Relaxed structures from a DFT study of C on Si's site next to interstitial H in Si (Fd-3m)

They can include metastable forms, forms that only their symmetry keeps from distorting, and reference structures, such as a clean host or a free molecule. Many lattices were held, and may come from another functional. Learned potentials proposed many of the starting structures, and made any amorphous part.

A supercell with the defect (1 C, 1 H and 63 Si atoms, charge +1), relaxed in HSE06:
65
Lattice="10.8884 0 0 0 0 10.8885 0 -10.8885 0" pbc="T T T"
Si 5.87 -10.311 0.587
Si 3.498 -1.791 0.586
Si 0.648 -10.183 0.705
Si 3.371 -7.461 0.711
Si 8.795 -7.516 0.676
Si 6.093 -4.761 0.681
Si 0.705 -4.718 0.675
Si 8.839 -2.02 0.676
Si 4.725 -8.847 2.041
Si 7.473 -6.117 2.033
Si 10.205 -3.383 2.033
Si 4.755 -3.308 1.977
Si 7.391 -0.68 1.972
Si 2.045 -0.633 2.037
Si 10.176 -8.829 2.056
Si 2.024 -6.09 2.058
Si 3.377 -10.183 3.434
Si 8.796 -10.217 3.367
Si 0.669 -7.478 3.413
Si 6.12 -7.499 3.384
Si 8.854 -4.769 3.384
Si 3.406 -4.719 3.378
Si 0.693 -2.034 3.387
Si 6.119 -2.041 3.402
Si 4.747 -6.145 4.745
Si 7.492 -3.41 4.736
Si 10.228 -0.655 4.742
Si 2.027 -8.829 4.795
Si 7.477 -8.849 4.757
Si 10.205 -6.118 4.765
Si 2.046 -3.384 4.764
Si 4.76 -0.673 4.756
Si 6.101 -10.201 6.122
Si 8.859 -7.508 6.114
Si 0.7 -4.772 6.118
Si 6.163 -4.813 6.083
Si 8.89 -2.082 6.082
Si 3.406 -2.022 6.13
Si 0.717 -10.22 6.174
Si 3.408 -7.518 6.176
Si 4.739 -3.467 7.428
Si 7.552 -0.633 7.42
Si 10.215 -8.852 7.494
Si 7.495 -6.16 7.478
Si 2.05 -6.121 7.499
Si 10.236 -3.412 7.479
Si 4.754 -8.914 7.576
Si 2.113 -0.682 7.58
Si 6.468 -2.364 8.502
Si 8.89 -4.814 8.808
Si 8.849 -10.202 8.871
Si 0.699 -7.503 8.851
Si 6.121 -7.496 8.853
Si 3.402 -4.764 8.88
Si 0.681 -2.043 8.851
Si 3.498 -10.312 9.101
H 5.187 -1.123 9.788
Si 7.396 -8.914 10.219
Si 2.044 -8.85 10.246
Si 4.757 -6.138 10.216
Si 10.228 -6.146 10.224
Si 7.544 -3.467 10.23
Si 2.108 -3.308 10.215
Si 10.216 -0.675 10.21
C 4.55 -0.471 10.423

A supercell with the defect (1 C, 1 H and 63 Si atoms, charge +1), relaxed in PBEsol:
65
Lattice="10.8884 0 0 0 0 10.8885 0 -10.8885 0" pbc="T T T"
Si 5.868 -10.315 0.584
Si 3.504 -1.787 0.581
Si 0.648 -10.181 0.704
Si 3.37 -7.463 0.712
Si 8.794 -7.518 0.673
Si 6.091 -4.76 0.684
Si 0.707 -4.717 0.675
Si 8.838 -2.022 0.674
Si 4.73 -8.847 2.042
Si 7.473 -6.117 2.032
Si 10.205 -3.381 2.034
Si 4.752 -3.304 1.976
Si 7.387 -0.683 1.968
Si 2.047 -0.632 2.034
Si 10.175 -8.827 2.058
Si 2.022 -6.092 2.06
Si 3.376 -10.179 3.433
Si 8.794 -10.22 3.36
Si 0.667 -7.475 3.415
Si 6.124 -7.497 3.384
Si 8.852 -4.767 3.381
Si 3.406 -4.718 3.377
Si 0.694 -2.033 3.385
Si 6.116 -2.039 3.405
Si 4.747 -6.144 4.745
Si 7.488 -3.409 4.738
Si 10.228 -0.65 4.742
Si 7.478 -8.851 4.755
Si 2.024 -8.826 4.797
Si 10.201 -6.113 4.768
Si 2.044 -3.382 4.763
Si 4.757 -0.669 4.758
Si 6.104 -10.2 6.122
Si 8.861 -7.512 6.112
Si 0.702 -4.772 6.119
Si 6.165 -4.814 6.085
Si 8.894 -2.084 6.079
Si 3.406 -2.024 6.13
Si 0.724 -10.224 6.176
Si 3.413 -7.52 6.178
Si 4.739 -3.468 7.433
Si 7.551 -0.636 7.42
Si 10.218 -8.854 7.493
Si 7.494 -6.164 7.479
Si 2.051 -6.122 7.499
Si 10.235 -3.412 7.483
Si 4.753 -8.918 7.58
Si 2.117 -0.686 7.584
Si 6.463 -2.361 8.506
Si 0.699 -7.502 8.849
Si 8.888 -4.815 8.807
Si 8.849 -10.2 8.867
Si 6.119 -7.495 8.854
Si 3.399 -4.763 8.882
Si 0.679 -2.041 8.854
Si 3.502 -10.318 9.104
H 5.2 -1.13 9.777
Si 2.043 -8.851 10.241
Si 7.393 -8.917 10.222
Si 4.754 -6.139 10.219
Si 10.228 -6.145 10.224
Si 7.538 -3.468 10.228
Si 2.109 -3.303 10.219
Si 10.212 -0.672 10.211
C 4.553 -0.47 10.421

A supercell with the defect (1 C, 1 H and 63 Si atoms, charge +1), relaxed in RPBE:
65
Lattice="10.8884 0 0 0 0 10.8885 0 -10.8885 0" pbc="T T T"
Si 5.876 -10.311 0.588
Si 3.5 -1.795 0.584
Si 0.649 -10.182 0.704
Si 3.371 -7.463 0.711
Si 8.796 -7.516 0.674
Si 6.091 -4.761 0.683
Si 0.705 -4.718 0.674
Si 8.838 -2.021 0.675
Si 4.729 -8.847 2.042
Si 7.473 -6.116 2.033
Si 10.205 -3.382 2.033
Si 4.753 -3.308 1.978
Si 7.391 -0.681 1.971
Si 2.046 -0.634 2.035
Si 10.176 -8.828 2.057
Si 2.022 -6.092 2.059
Si 3.377 -10.181 3.433
Si 8.796 -10.219 3.364
Si 0.668 -7.476 3.414
Si 6.123 -7.497 3.385
Si 8.853 -4.767 3.383
Si 3.406 -4.719 3.377
Si 0.694 -2.033 3.386
Si 6.118 -2.04 3.403
Si 4.746 -6.144 4.746
Si 7.489 -3.409 4.739
Si 10.228 -0.652 4.742
Si 2.026 -8.828 4.796
Si 7.478 -8.85 4.756
Si 10.203 -6.115 4.767
Si 2.044 -3.383 4.763
Si 4.759 -0.672 4.757
Si 6.103 -10.2 6.121
Si 8.86 -7.509 6.114
Si 0.701 -4.771 6.118
Si 6.162 -4.812 6.086
Si 8.892 -2.081 6.081
Si 3.405 -2.022 6.129
Si 0.72 -10.222 6.174
Si 3.412 -7.519 6.176
Si 4.737 -3.466 7.432
Si 7.551 -0.633 7.421
Si 10.217 -8.853 7.494
Si 7.493 -6.162 7.48
Si 2.05 -6.121 7.499
Si 10.234 -3.411 7.482
Si 4.752 -8.916 7.576
Si 2.113 -0.683 7.58
Si 6.463 -2.36 8.506
Si 0.699 -7.502 8.85
Si 8.888 -4.813 8.809
Si 8.849 -10.2 8.869
Si 6.12 -7.496 8.854
Si 3.4 -4.764 8.881
Si 0.681 -2.041 8.853
Si 3.498 -10.313 9.096
H 5.199 -1.132 9.777
Si 2.043 -8.851 10.242
Si 7.396 -8.915 10.222
Si 4.755 -6.139 10.218
Si 10.227 -6.146 10.224
Si 7.539 -3.466 10.231
Si 2.107 -3.308 10.218
Si 10.214 -0.673 10.211
C 4.557 -0.475 10.417

A supercell with the defect (1 C, 1 H and 63 Si atoms, charge +1), relaxed in r2SCAN:
65
Lattice="10.8884 0 0 0 0 10.8885 0 -10.8885 0" pbc="T T T"
Si 5.878 -10.305 0.584
Si 3.502 -1.795 0.582
Si 0.651 -10.184 0.705
Si 3.376 -7.458 0.706
Si 8.8 -7.515 0.675
Si 6.101 -4.761 0.682
Si 0.711 -4.716 0.672
Si 8.843 -2.018 0.681
Si 4.723 -8.848 2.04
Si 7.473 -6.123 2.036
Si 10.207 -3.389 2.034
Si 4.759 -3.312 1.976
Si 7.394 -0.674 1.977
Si 2.045 -0.641 2.037
Si 10.175 -8.831 2.058
Si 2.024 -6.093 2.057
Si 3.376 -10.183 3.43
Si 8.8 -10.213 3.373
Si 0.671 -7.477 3.411
Si 6.123 -7.502 3.387
Si 8.857 -4.772 3.383
Si 3.409 -4.718 3.371
Si 0.697 -2.038 3.384
Si 6.122 -2.038 3.399
Si 4.745 -6.144 4.744
Si 7.493 -3.41 4.735
Si 10.228 -0.663 4.743
Si 7.473 -8.852 4.766
Si 2.024 -8.832 4.795
Si 10.204 -6.121 4.767
Si 2.046 -3.39 4.762
Si 4.758 -0.674 4.756
Si 6.101 -10.207 6.128
Si 8.857 -7.506 6.117
Si 0.7 -4.773 6.115
Si 6.163 -4.808 6.081
Si 8.891 -2.08 6.08
Si 3.401 -2.019 6.125
Si 0.711 -10.217 6.172
Si 3.409 -7.518 6.171
Si 4.733 -3.46 7.428
Si 7.543 -0.652 7.428
Si 10.207 -8.855 7.5
Si 7.492 -6.154 7.479
Si 2.046 -6.127 7.499
Si 10.236 -3.411 7.478
Si 4.758 -8.913 7.577
Si 2.108 -0.677 7.578
Si 6.433 -2.352 8.537
Si 8.891 -4.809 8.808
Si 0.683 -2.04 8.849
Si 8.843 -10.208 8.871
Si 0.698 -7.505 8.85
Si 6.122 -7.49 8.85
Si 3.402 -4.764 8.869
Si 3.502 -10.307 9.094
H 5.202 -1.114 9.774
Si 2.045 -8.852 10.249
Si 7.395 -8.912 10.215
Si 4.758 -6.133 10.215
Si 10.228 -6.145 10.226
Si 7.543 -3.461 10.236
Si 2.109 -3.311 10.211
Si 10.214 -0.676 10.213
C 4.553 -0.468 10.421
